Relaxed structures from a DFT study of interstitial H in a stack of amorphous HfO2 between Ti3AlC(001) electrodes

They can include metastable forms and reference structures, such as a clean host or a free molecule. Learned potentials proposed many of the starting structures, and made any amorphous part.

A periodic cell (Al24C16HHf63O126Ti56, net moment 0.9 μB), relaxed in r2SCAN:
286
Lattice="11.7866 0 0 0 11.7866 0 0.6227 -0.4848 26.7096" pbc="T T T"
Al 10.185 2.452 0.033
Ti 1.808 8.123 0.006
Al 7.427 11.077 0.016
Al 4.38 2.127 0.076
Al 1.631 10.857 0.074
Al 7.401 5.136 0.239
Al 4.537 7.986 0.176
Ti 0.057 6.66 1.814
Ti 8.939 9.59 1.77
Ti 5.935 0.707 1.948
Ti 8.922 0.802 1.933
Ti 0.051 3.702 1.93
Ti 2.972 3.672 1.863
Ti 8.971 6.705 1.944
C 1.529 2.188 1.991
C 4.477 5.123 2.037
C 10.364 5.185 1.958
Ti 2.966 6.546 2.03
C 7.459 8.105 1.968
Ti 0.089 9.59 1.987
Ti 5.988 9.57 2.006
C 4.471 11.004 2.002
C 10.378 11.062 1.996
Ti 2.982 0.675 2.064
C 7.403 2.212 2.067
Ti 5.91 3.629 2.149
Ti 8.874 3.717 2.127
C 1.542 8.083 2.08
Ti 0.066 0.726 2.216
Ti 5.98 6.607 2.204
Ti 3.061 9.495 2.211
Ti 7.384 2.058 4.138
Al 4.468 2.163 4.111
Al 10.347 2.238 4.094
Ti 1.587 2.336 4.069
Ti 4.331 5.035 4.119
Al 1.514 5.125 4.097
Al 7.465 5.132 4.095
Ti 10.517 5.239 4.063
Ti 1.436 7.93 4.126
Al 4.5 8.063 4.104
Al 10.391 8.119 4.05
Ti 7.536 8.257 4.053
Al 1.526 11.019 4.108
Ti 10.225 10.997 4.084
Ti 4.62 11.087 4.115
Al 7.431 11.056 4.092
Ti 11.775 0.794 6.045
Ti 5.966 6.603 5.973
Ti 8.926 6.655 6.049
Ti 3.043 9.523 6.03
Ti 2.992 0.711 6.135
C 1.52 2.198 6.102
Ti 8.945 3.64 6.134
Ti 5.954 3.657 6.14
C 10.381 5.172 6.131
C 7.416 8.097 6.119
Ti 11.822 9.56 6.115
C 7.415 2.199 6.21
C 4.489 5.122 6.21
Ti 2.983 6.551 6.2
C 1.544 8.094 6.199
C 4.463 11.013 6.209
C 10.363 11.066 6.161
Ti 8.866 0.719 6.341
Ti 3.067 3.588 6.335
Ti 11.875 3.714 6.302
Ti 5.979 9.595 6.257
Ti 8.86 9.612 6.289
Ti 5.92 0.732 6.367
Ti 11.872 6.62 6.386
Al 7.453 5.208 7.945
Al 1.467 11.079 7.946
Al 4.562 7.925 7.986
Al 1.681 5.114 8.098
Al 10.304 8.1 8.051
H 5.999 1.05 8.199
Ti 1.474 2.07 8.155
Al 4.339 2.074 8.224
Al 10.368 2.24 8.213
Ti 10.171 5.217 8.199
Ti 7.425 7.907 8.204
Ti 1.781 8.466 8.217
Al 7.382 11.028 8.247
Ti 7.404 2.445 8.281
Ti 4.85 5.062 8.304
Ti 4.158 10.879 8.326
Ti 10.407 10.945 8.275
O 4.123 1.165 9.897
O 1.634 5.296 9.92
Hf 11.929 6.911 9.943
O 6.7 11.223 9.933
O 1.273 2.259 10.088
O 10.536 2.632 10.061
O 10.659 5.314 10.102
Hf 3.383 6.566 10.223
O 7.41 8.087 10.247
O 4.185 10.097 10.17
O 10.217 10.787 10.246
O 7.304 2.404 10.29
O 4.729 4.958 10.62
O 1.864 8.055 10.607
Hf 6.549 6.152 10.789
Hf 9.338 8.966 10.773
O 1.355 -0.191 10.935
Hf 11.253 0.7 10.862
Hf 0.266 3.955 10.866
Hf 5.95 1.025 11.045
Hf 5.953 9.533 11.045
O 4.989 7.547 11.16
Hf 2.474 9.961 11.197
Hf 2.684 1.59 11.44
O 8.281 5.24 11.417
O 10.928 7.921 11.415
Hf 8.708 3.157 11.645
O 9.525 1.328 11.823
O 0.397 5.861 11.996
O 8.086 10.102 12.005
O 4.536 2.413 12.101
O 2.162 3.593 12.128
O 5.403 11.168 12.175
O 10.572 3.958 12.389
Hf 10.056 6.06 12.439
O 8.733 7.65 12.51
O 0.796 1.619 12.577
O 3.084 6.317 12.59
O 2.974 -0.051 12.736
O 7.138 1.059 12.684
Hf 4.125 4.309 12.675
O 10.99 11.409 12.693
O 3.661 9.198 12.765
O 1.112 9.54 12.842
O 6.182 8.692 12.91
Hf 8.964 -0.149 13.032
O 5.754 5.658 12.983
Hf 1.119 7.508 12.977
O 7.588 3.48 13.267
Hf 4.617 7.525 13.46
Hf 1.02 11.48 13.55
Hf 7.878 8.731 13.934
O 11.185 7.057 13.994
Hf 4.58 10.823 13.988
Hf 1.051 3.094 14.053
O 9.547 9.949 14.245
O 9.136 5.548 14.342
Hf 6.783 1.886 14.503
O 2.974 4.002 14.492
O 8.711 1.036 14.629
Hf 7.05 5.023 14.583
O 6.827 10.598 14.568
O 5.436 3.525 14.69
O 4.846 0.971 14.762
O 11.25 2.303 14.79
O 2.039 7.592 14.773
O 6.891 7.206 14.931
O 2.059 1.563 15.008
O 4.652 8.964 15.154
O 2.727 10.732 15.207
O 0.714 4.936 15.264
O 4.326 6.507 15.329
O 11.995 11.124 15.364
Hf 10.668 5.903 15.657
Hf 3.821 2.535 15.771
O 7.957 3.234 15.759
Hf 2.562 5.683 15.882
Hf 10.587 9.804 15.939
Hf 9.824 1.983 16.034
Hf 2.823 8.89 16.119
O 8.596 8.977 16.336
Hf 7.557 10.833 16.429
O 9.563 -0.279 16.547
O 6.797 0.921 16.474
O 10.248 4.009 16.598
O 6.626 5.265 16.631
O 11.126 7.842 16.631
Hf 5.79 7.507 16.678
Hf 1.672 0.08 16.818
O 3.481 4.322 16.991
O 9.189 6.279 17.035
O 6.164 9.654 17.243
O 2.011 7.091 17.349
O 1.373 9.82 17.293
O 11.522 1.058 17.368
O 2.256 2.062 17.43
Hf 8.405 4.441 17.402
O 4.928 2.38 17.593
O 3.659 -0.187 17.677
O 3.961 8.692 17.846
O 8.967 1.927 18.009
O 4.743 6.374 17.967
Hf 9.108 8.002 18.125
O 10.444 9.764 18.135
O 7.129 7.398 18.281
Hf 6.904 1.501 18.371
Hf 5.024 4.408 18.407
Hf 0.473 8.35 18.4
O 7.871 11.425 18.502
Hf 9.91 0.026 18.594
Hf 0.566 2.437 18.715
O 6.995 3.539 18.696
Hf 4.939 10.332 18.72
O 1.645 0.304 19.138
Hf 3.525 1.466 19.053
O 11.807 4.301 19.092
O 8.946 4.97 19.305
Hf 3.329 7.119 19.274
O 10.718 7.25 19.38
O 5.44 0.501 19.494
O 10.874 1.564 19.825
O 3.528 5.187 19.791
O 1.475 7.436 19.895
O 2.048 2.746 20.005
O 8.504 8.567 19.996
O 4.799 2.985 20.099
O 6.084 5.353 20.124
O 0.47 9.696 20.062
Hf 10.671 5.336 20.238
O 6.204 9.585 20.188
Hf 6.741 7.388 20.297
O 3.576 9.98 20.274
O 9.376 -0.365 20.649
O 7.655 1.926 20.736
Hf 7.652 4.093 20.672
O 4.692 7.622 20.692
Hf 1.853 10.984 20.936
O 3.452 0.881 21.12
Hf 9.627 1.54 21.336
O 9.67 3.688 21.433
O 8.073 6.125 21.426
Hf 8.03 10.018 21.359
Hf 11.623 8.347 21.494
Hf 5.365 1.524 21.584
Hf 4.525 4.793 21.551
O 0.837 0.745 21.814
O 11.309 6.229 21.912
Hf 4.828 9.463 21.931
Hf 1.913 2.449 21.983
O 6.179 11.319 22.071
O 6.272 3.496 22.213
O 6.869 8.404 22.266
O 9.823 8.882 22.267
O 3.732 3.143 22.502
O 0.578 3.841 22.601
O 3.052 5.649 22.627
O 1.366 7.712 22.564
O 0.649 10.106 22.603
O 5.666 6.043 22.836
O 3.2 10.561 22.76
O 10.514 1.665 23.093
Hf 7.517 6.614 23.299
O 8.356 10.698 23.283
Hf 1.118 5.825 23.407
O 4.024 8.263 23.359
Hf 10.411 3.814 23.562
O 5.124 1.343 23.656
O 8.414 4.638 23.66
Hf 12.083 0.216 23.774
O 2.167 1.528 23.897
Hf 2.076 9.018 23.92
Hf 6.881 -0.086 24.182
Hf 6.846 3.52 24.284
Hf 4.156 6.439 24.295
Hf 9.676 9.269 24.288
Hf 3.654 -0.025 24.596
O 7.712 1.757 24.596
O 4.988 4.442 24.648
O 11.292 5.31 24.586
O 5.298 10.53 24.58
Hf 3.555 2.987 24.716
O 8.437 7.687 24.687
O 11.375 8.257 24.745
O 10.691 10.931 24.681
O 2.195 7.089 24.806
O 2.235 4.53 24.856
O 1.734 10.889 24.907
O 10.332 3.086 25.365
O 11.951 1.028 25.679
Ti 10.918 4.687 26.543
Al 11.221 7.777 26.521
Ti 7.89 7.482 26.591
Ti 5.143 10.275 26.611
Ti 1.823 1.521 26.66
Ti 7.944 1.812 26.692
Al 2.095 4.611 26.699
Ti 5.386 4.712 26.676
Ti 11.12 10.994 26.654

A periodic cell (Al24C16HHf63O126Ti56, net moment 1 μB), relaxed in r2SCAN:
286
Lattice="11.7866 0 0 0 11.7866 0 0.6227 -0.4848 26.7096" pbc="T T T"
Al 10.185 2.451 0.033
Ti 1.808 8.122 0.006
Al 7.426 11.075 0.015
Al 4.38 2.127 0.076
Al 1.632 10.852 0.071
Al 7.4 5.135 0.239
Al 4.537 7.984 0.176
Ti 0.056 6.659 1.813
Ti 8.939 9.588 1.769
Ti 5.934 0.706 1.947
Ti 8.921 0.8 1.931
Ti 0.05 3.7 1.93
Ti 2.972 3.67 1.863
Ti 8.97 6.703 1.944
C 1.53 2.186 1.99
C 4.477 5.122 2.036
C 10.364 5.183 1.958
Ti 2.965 6.544 2.03
C 7.459 8.104 1.968
Ti 0.089 9.589 1.987
Ti 5.988 9.568 2.006
C 4.471 11.002 2.002
C 10.378 11.06 1.995
Ti 2.982 0.672 2.063
C 7.403 2.211 2.066
Ti 5.91 3.627 2.15
Ti 8.873 3.715 2.127
C 1.542 8.081 2.079
Ti 0.065 0.725 2.216
Ti 5.979 6.606 2.204
Ti 3.061 9.493 2.212
Al 10.391 8.117 4.049
Ti 7.384 2.055 4.138
Al 4.468 2.162 4.11
Al 10.347 2.236 4.094
Ti 1.588 2.334 4.068
Ti 4.33 5.033 4.119
Al 1.513 5.123 4.097
Al 7.465 5.131 4.095
Ti 10.517 5.238 4.062
Ti 1.435 7.928 4.126
Al 4.5 8.061 4.104
Ti 7.537 8.256 4.052
Al 1.525 11.018 4.108
Ti 10.225 10.995 4.083
Ti 4.62 11.086 4.114
Al 7.431 11.054 4.091
Ti 11.774 0.792 6.044
Ti 5.966 6.601 5.972
Ti 8.926 6.654 6.048
Ti 3.042 9.521 6.029
Ti 2.992 0.709 6.135
C 1.519 2.196 6.102
Ti 8.945 3.638 6.133
Ti 5.953 3.654 6.139
C 10.381 5.17 6.131
C 7.416 8.095 6.119
Ti 11.821 9.559 6.114
C 7.415 2.197 6.21
C 4.489 5.12 6.21
Ti 2.982 6.548 6.201
C 1.544 8.092 6.199
C 4.463 11.01 6.207
C 10.363 11.064 6.16
Ti 8.865 0.717 6.34
Ti 3.067 3.586 6.335
Ti 11.875 3.712 6.301
Ti 5.979 9.594 6.256
Ti 8.86 9.61 6.289
Ti 5.92 0.73 6.367
Ti 11.871 6.619 6.386
Al 7.452 5.207 7.944
Al 1.466 11.077 7.946
Al 4.562 7.923 7.986
Al 1.68 5.111 8.098
Al 10.304 8.098 8.051
H 5.998 1.044 8.199
Ti 1.474 2.068 8.155
Al 4.339 2.071 8.224
Al 10.368 2.238 8.212
Ti 10.171 5.215 8.198
Ti 7.425 7.905 8.204
Ti 1.782 8.465 8.216
Al 7.381 11.026 8.247
Ti 7.403 2.443 8.281
Ti 4.85 5.06 8.304
Ti 4.158 10.88 8.324
Ti 10.407 10.944 8.275
O 4.123 1.163 9.897
O 1.633 5.295 9.92
Hf 11.928 6.91 9.942
O 6.702 11.221 9.934
O 1.272 2.258 10.087
O 10.534 2.631 10.06
O 10.658 5.313 10.103
Hf 3.382 6.565 10.22
O 7.41 8.086 10.247
O 4.184 10.099 10.17
O 10.216 10.787 10.245
O 7.304 2.401 10.289
O 4.728 4.956 10.618
O 1.864 8.054 10.608
Hf 6.548 6.151 10.787
Hf 9.338 8.966 10.772
O 1.355 -0.192 10.935
Hf 11.252 0.699 10.862
Hf 0.266 3.954 10.865
Hf 5.949 1.023 11.046
Hf 5.951 9.532 11.042
O 4.988 7.545 11.158
Hf 2.474 9.96 11.196
Hf 2.683 1.588 11.439
O 8.28 5.239 11.417
O 10.928 7.921 11.415
Hf 8.707 3.156 11.642
O 9.525 1.328 11.824
O 0.397 5.86 11.995
O 8.087 10.101 12.006
O 4.535 2.411 12.1
O 2.161 3.591 12.128
O 5.403 11.166 12.175
O 10.572 3.957 12.388
Hf 10.056 6.059 12.438
O 8.735 7.649 12.509
O 0.796 1.617 12.577
O 3.084 6.315 12.589
O 2.974 -0.053 12.735
O 7.138 1.058 12.684
Hf 4.124 4.308 12.672
O 10.99 11.407 12.692
O 3.661 9.197 12.764
O 1.112 9.538 12.842
O 6.182 8.69 12.908
Hf 8.964 -0.149 13.032
O 5.753 5.657 12.981
Hf 1.12 7.507 12.976
O 7.588 3.478 13.266
Hf 4.616 7.524 13.459
Hf 1.02 11.478 13.549
Hf 7.877 8.73 13.932
O 11.185 7.056 13.993
Hf 4.579 10.821 13.987
Hf 1.05 3.093 14.052
O 9.546 9.949 14.246
O 9.136 5.547 14.341
Hf 6.783 1.885 14.503
O 2.974 4 14.491
O 8.71 1.034 14.629
Hf 7.05 5.022 14.581
O 6.825 10.597 14.568
O 5.436 3.524 14.69
O 4.846 0.97 14.761
O 11.25 2.301 14.789
O 2.039 7.59 14.772
O 6.891 7.205 14.929
O 2.059 1.562 15.008
O 4.651 8.962 15.153
O 2.726 10.731 15.207
O 0.714 4.934 15.264
O 4.326 6.505 15.328
O 11.995 11.123 15.363
Hf 10.668 5.903 15.656
Hf 3.82 2.534 15.771
O 7.957 3.233 15.758
Hf 2.562 5.681 15.881
Hf 10.587 9.803 15.939
Hf 9.824 1.982 16.033
Hf 2.822 8.889 16.118
O 8.595 8.976 16.336
Hf 7.556 10.832 16.428
O 9.562 -0.28 16.547
O 6.796 0.92 16.474
O 10.248 4.008 16.598
O 6.626 5.265 16.63
O 11.126 7.841 16.63
Hf 5.79 7.505 16.677
Hf 1.671 0.079 16.817
O 3.481 4.321 16.99
O 9.189 6.278 17.034
O 6.164 9.653 17.243
O 2.01 7.09 17.348
O 1.372 9.818 17.292
O 11.522 1.057 17.367
O 2.255 2.061 17.43
Hf 8.405 4.441 17.401
O 4.927 2.379 17.592
O 3.659 -0.188 17.676
O 3.961 8.691 17.846
O 8.966 1.925 18.008
O 4.742 6.373 17.966
Hf 9.108 8.001 18.125
O 10.444 9.763 18.135
O 7.129 7.397 18.281
Hf 6.903 1.5 18.371
Hf 5.023 4.406 18.407
Hf 0.472 8.348 18.4
O 7.87 11.424 18.502
Hf 9.909 0.025 18.594
Hf 0.565 2.436 18.715
O 6.995 3.538 18.694
Hf 4.938 10.33 18.719
O 1.644 0.303 19.137
Hf 3.524 1.464 19.052
O 11.807 4.3 19.091
O 8.945 4.969 19.304
Hf 3.329 7.117 19.274
O 10.718 7.249 19.379
O 5.439 0.499 19.493
O 10.873 1.563 19.824
O 3.527 5.186 19.79
O 1.474 7.434 19.894
O 2.047 2.745 20.004
O 8.503 8.566 19.996
O 4.799 2.984 20.097
O 6.083 5.353 20.123
O 0.47 9.694 20.061
Hf 10.67 5.335 20.238
O 6.203 9.584 20.188
Hf 6.741 7.387 20.297
O 3.574 9.978 20.274
O 9.375 -0.366 20.648
O 7.654 1.925 20.734
Hf 7.651 4.093 20.672
O 4.691 7.621 20.691
Hf 1.853 10.983 20.937
O 3.452 0.88 21.119
Hf 9.626 1.539 21.336
O 9.669 3.687 21.432
O 8.073 6.123 21.425
Hf 8.03 10.017 21.359
Hf 11.622 8.346 21.495
Hf 5.364 1.524 21.584
Hf 4.524 4.792 21.551
O 0.835 0.745 21.812
O 11.308 6.23 21.911
Hf 4.826 9.462 21.931
Hf 1.912 2.449 21.983
O 6.178 11.318 22.071
O 6.271 3.495 22.211
O 6.869 8.402 22.265
O 9.822 8.881 22.266
O 3.731 3.142 22.5
O 0.576 3.841 22.599
O 3.052 5.649 22.626
O 1.366 7.711 22.564
O 0.648 10.106 22.602
O 5.666 6.042 22.835
O 3.199 10.561 22.76
O 10.512 1.665 23.092
Hf 7.517 6.612 23.299
O 8.356 10.697 23.282
Hf 1.118 5.824 23.407
O 4.023 8.262 23.358
Hf 10.409 3.814 23.562
O 5.125 1.343 23.656
O 8.412 4.636 23.659
Hf 12.082 0.217 23.773
O 2.167 1.528 23.895
Hf 2.074 9.018 23.922
Hf 6.882 -0.087 24.183
Hf 6.844 3.517 24.283
Hf 4.156 6.439 24.295
Hf 9.676 9.268 24.288
Hf 3.653 -0.027 24.595
O 7.713 1.756 24.596
O 4.987 4.442 24.647
O 11.291 5.309 24.585
O 5.298 10.53 24.58
Hf 3.554 2.986 24.716
O 8.434 7.687 24.686
O 11.376 8.256 24.743
O 10.69 10.93 24.681
O 2.195 7.087 24.806
O 2.233 4.528 24.854
O 1.732 10.891 24.906
O 10.331 3.085 25.365
O 11.951 1.029 25.678
Ti 10.917 4.686 26.542
Al 11.22 7.775 26.519
Ti 7.89 7.48 26.591
Ti 5.139 10.271 26.611
Ti 1.822 1.519 26.66
Ti 7.945 1.811 26.692
Al 2.094 4.608 26.698
Ti 5.385 4.709 26.676
Ti 11.12 10.994 26.653

A periodic cell (Al24C16HHf63O126Ti56, net moment 0.7 μB), relaxed in r2SCAN:
286
Lattice="11.7866 0 0 0 11.7866 0 0.6227 -0.4848 26.7096" pbc="T T T"
Al 10.19 2.449 0.033
Ti 1.812 8.118 0.005
Al 7.431 11.069 0.012
Al 4.388 2.128 0.073
Al 1.637 10.848 0.068
Al 7.402 5.13 0.238
Al 4.541 7.976 0.176
Ti 0.06 6.653 1.811
Ti 8.943 9.585 1.769
Ti 5.942 0.699 1.943
Ti 8.93 0.797 1.931
Ti 0.055 3.693 1.934
Ti 2.976 3.665 1.862
Ti 8.975 6.698 1.94
C 1.535 2.181 1.997
C 4.481 5.116 2.043
C 10.368 5.178 1.956
Ti 2.969 6.536 2.032
C 7.463 8.096 1.965
Ti 0.094 9.583 1.984
Ti 5.993 9.561 2.003
C 4.476 10.996 1.985
C 10.384 11.055 1.992
Ti 2.989 0.669 2.058
C 7.407 2.205 2.061
Ti 5.912 3.621 2.15
Ti 8.877 3.71 2.126
C 1.546 8.074 2.076
Ti 0.073 0.719 2.217
Ti 5.985 6.596 2.204
Ti 3.066 9.486 2.207
Al 10.393 8.113 4.047
Ti 7.396 2.057 4.133
Al 4.474 2.154 4.107
Al 10.354 2.227 4.096
Ti 1.607 2.332 4.076
Ti 4.329 5.013 4.128
Al 1.515 5.117 4.095
Al 7.469 5.121 4.098
Ti 10.519 5.232 4.061
Ti 1.436 7.922 4.12
Al 4.506 8.051 4.098
Ti 7.543 8.247 4.05
Al 1.532 11.01 4.103
Al 7.439 11.048 4.086
Ti 10.233 10.99 4.082
Ti 4.624 11.075 4.095
Ti 11.791 0.78 6.045
Ti 5.972 6.59 5.975
Ti 8.931 6.649 6.049
Ti 3.047 9.508 6.015
Ti 3.007 0.694 6.129
C 1.528 2.183 6.107
Ti 8.952 3.629 6.138
C 10.383 5.16 6.129
C 7.423 8.086 6.117
Ti 11.825 9.556 6.111
C 7.419 2.185 6.211
Ti 5.959 3.634 6.154
C 4.498 5.11 6.217
Ti 2.986 6.541 6.189
C 1.546 8.084 6.191
Ti 5.986 9.58 6.237
C 4.473 10.997 6.186
C 10.367 11.062 6.158
Ti 5.938 0.701 6.318
Ti 11.882 3.704 6.299
Ti 8.857 9.614 6.298
Ti 8.868 0.713 6.352
Ti 3.076 3.572 6.396
Ti 11.857 6.628 6.365
Al 7.461 5.201 7.947
Al 1.487 11.063 7.944
Al 4.562 7.912 7.98
Al 1.616 5.182 8.078
Al 10.301 8.1 8.053
Al 4.496 1.921 8.212
Ti 1.502 2.042 8.165
Al 10.393 2.233 8.213
Ti 10.181 5.214 8.198
Ti 7.417 7.904 8.2
Ti 1.782 8.453 8.21
Al 7.326 11.094 8.241
Ti 7.415 2.42 8.289
H 3.249 3.438 8.295
Ti 4.868 5.069 8.312
Ti 4.204 10.842 8.293
Ti 10.415 10.949 8.271
O 4.099 1.221 9.927
O 1.64 5.291 9.903
Hf 11.923 6.918 9.95
O 6.725 11.207 9.963
O 1.313 2.289 10.085
O 10.561 2.628 10.063
O 10.66 5.312 10.103
Hf 3.382 6.572 10.222
O 7.406 8.094 10.242
O 4.191 10.111 10.159
O 10.216 10.789 10.243
O 7.325 2.417 10.288
O 4.721 4.957 10.617
O 1.862 8.059 10.611
Hf 6.546 6.154 10.788
Hf 9.331 8.971 10.769
O 1.359 -0.179 10.932
Hf 11.253 0.697 10.866
Hf 0.274 3.957 10.87
Hf 5.955 1.034 11.014
Hf 5.949 9.54 11.056
O 4.988 7.548 11.163
Hf 2.476 9.971 11.187
O 8.28 5.239 11.414
O 10.92 7.93 11.419
Hf 2.688 1.604 11.464
Hf 8.706 3.159 11.663
O 9.532 1.333 11.825
O 0.399 5.871 11.986
O 8.089 10.099 12.017
O 4.538 2.426 12.129
O 2.155 3.605 12.145
O 5.397 11.186 12.172
O 10.575 3.964 12.395
Hf 10.053 6.064 12.438
O 8.725 7.647 12.509
O 0.785 1.626 12.575
O 3.079 6.329 12.592
O 2.969 -0.048 12.743
O 7.141 1.077 12.667
Hf 4.124 4.314 12.691
O 10.988 11.407 12.692
O 3.665 9.207 12.755
O 1.116 9.546 12.837
O 6.179 8.7 12.917
Hf 8.96 -0.143 13.031
O 5.75 5.666 12.985
Hf 1.121 7.515 12.975
O 7.579 3.492 13.273
Hf 4.613 7.531 13.461
Hf 1.018 11.483 13.551
Hf 7.879 8.734 13.934
O 11.186 7.056 13.991
Hf 4.578 10.831 13.984
Hf 1.041 3.1 14.058
O 9.545 9.956 14.248
O 9.132 5.554 14.342
Hf 6.775 1.892 14.494
O 2.969 4.008 14.5
O 8.702 1.042 14.625
Hf 7.043 5.033 14.591
O 6.824 10.608 14.565
O 5.429 3.535 14.695
O 4.842 0.978 14.763
O 11.242 2.302 14.791
O 2.034 7.6 14.775
O 6.888 7.211 14.935
O 2.053 1.569 15.006
O 4.647 8.97 15.152
O 2.724 10.737 15.209
O 0.71 4.939 15.267
O 4.321 6.512 15.331
O 11.993 11.126 15.364
Hf 10.663 5.907 15.656
Hf 3.816 2.539 15.775
O 7.951 3.238 15.76
Hf 2.558 5.687 15.886
Hf 10.584 9.809 15.941
Hf 9.815 1.987 16.033
Hf 2.821 8.896 16.119
O 8.592 8.982 16.336
Hf 7.553 10.839 16.426
O 9.559 -0.272 16.545
O 6.795 0.927 16.471
O 10.244 4.012 16.597
O 6.619 5.267 16.639
O 11.122 7.846 16.63
Hf 5.785 7.515 16.681
Hf 1.669 0.083 16.819
O 3.477 4.328 16.996
O 9.183 6.282 17.035
O 6.161 9.66 17.242
O 1.37 9.823 17.294
O 11.52 1.059 17.369
O 2.254 2.065 17.429
Hf 8.402 4.444 17.404
O 2.007 7.097 17.351
O 4.925 2.385 17.593
O 3.658 -0.183 17.678
O 3.96 8.696 17.846
O 8.964 1.932 18.01
O 4.739 6.38 17.969
Hf 9.105 8.005 18.124
O 10.441 9.769 18.135
O 7.125 7.404 18.281
Hf 6.9 1.504 18.368
Hf 5.024 4.413 18.407
Hf 0.47 8.351 18.4
O 7.867 11.429 18.5
Hf 9.907 0.03 18.593
Hf 0.564 2.438 18.715
O 6.994 3.541 18.698
Hf 4.938 10.336 18.72
O 1.643 0.307 19.138
Hf 3.523 1.47 19.053
O 11.805 4.303 19.09
O 8.944 4.972 19.305
Hf 3.327 7.123 19.278
O 10.716 7.252 19.378
O 5.439 0.504 19.494
O 10.872 1.566 19.824
O 3.526 5.192 19.793
O 1.47 7.438 19.896
O 2.046 2.748 20.004
O 8.502 8.568 19.996
O 4.798 2.989 20.098
O 6.083 5.356 20.124
O 0.47 9.698 20.06
Hf 10.669 5.339 20.237
O 6.203 9.587 20.189
Hf 6.74 7.39 20.298
O 3.574 9.98 20.274
O 9.374 -0.363 20.647
O 7.653 1.928 20.738
Hf 7.651 4.095 20.673
O 4.691 7.624 20.694
Hf 1.852 10.985 20.935
O 3.452 0.883 21.119
Hf 9.625 1.541 21.336
O 9.669 3.689 21.433
O 8.073 6.125 21.426
Hf 8.03 10.019 21.358
Hf 11.625 8.346 21.492
Hf 5.365 1.527 21.583
Hf 4.524 4.794 21.551
O 0.835 0.746 21.812
O 11.309 6.229 21.911
Hf 4.827 9.465 21.932
Hf 1.913 2.45 21.982
O 6.181 11.321 22.07
O 6.27 3.498 22.212
O 6.87 8.405 22.266
O 9.825 8.881 22.265
O 3.732 3.143 22.501
O 0.576 3.84 22.601
O 3.052 5.648 22.63
O 1.367 7.71 22.565
O 0.649 10.105 22.601
O 5.667 6.044 22.835
O 3.199 10.562 22.759
O 10.512 1.665 23.093
Hf 7.518 6.613 23.299
O 8.359 10.698 23.281
Hf 1.118 5.823 23.408
O 4.023 8.264 23.359
Hf 10.408 3.814 23.562
O 5.128 1.346 23.657
O 8.41 4.635 23.661
Hf 12.083 0.217 23.772
O 2.171 1.525 23.892
Hf 2.073 9.016 23.922
Hf 6.885 -0.087 24.18
Hf 6.842 3.514 24.283
Hf 4.159 6.441 24.295
Hf 9.68 9.266 24.286
Hf 3.654 -0.029 24.591
O 7.717 1.755 24.595
O 4.986 4.443 24.648
O 11.289 5.31 24.585
O 5.3 10.528 24.572
Hf 3.555 2.985 24.716
O 8.442 7.684 24.685
O 11.381 8.256 24.744
O 10.692 10.929 24.68
O 2.197 7.084 24.806
O 2.228 4.521 24.857
O 1.733 10.891 24.906
O 10.335 3.083 25.365
O 11.956 1.028 25.678
Ti 10.921 4.683 26.542
Al 11.223 7.772 26.519
Ti 7.894 7.475 26.589
Ti 5.142 10.259 26.6
Ti 1.825 1.514 26.665
Ti 7.953 1.808 26.689
Al 2.095 4.602 26.7
Ti 5.386 4.7 26.678
Ti 11.128 10.991 26.652
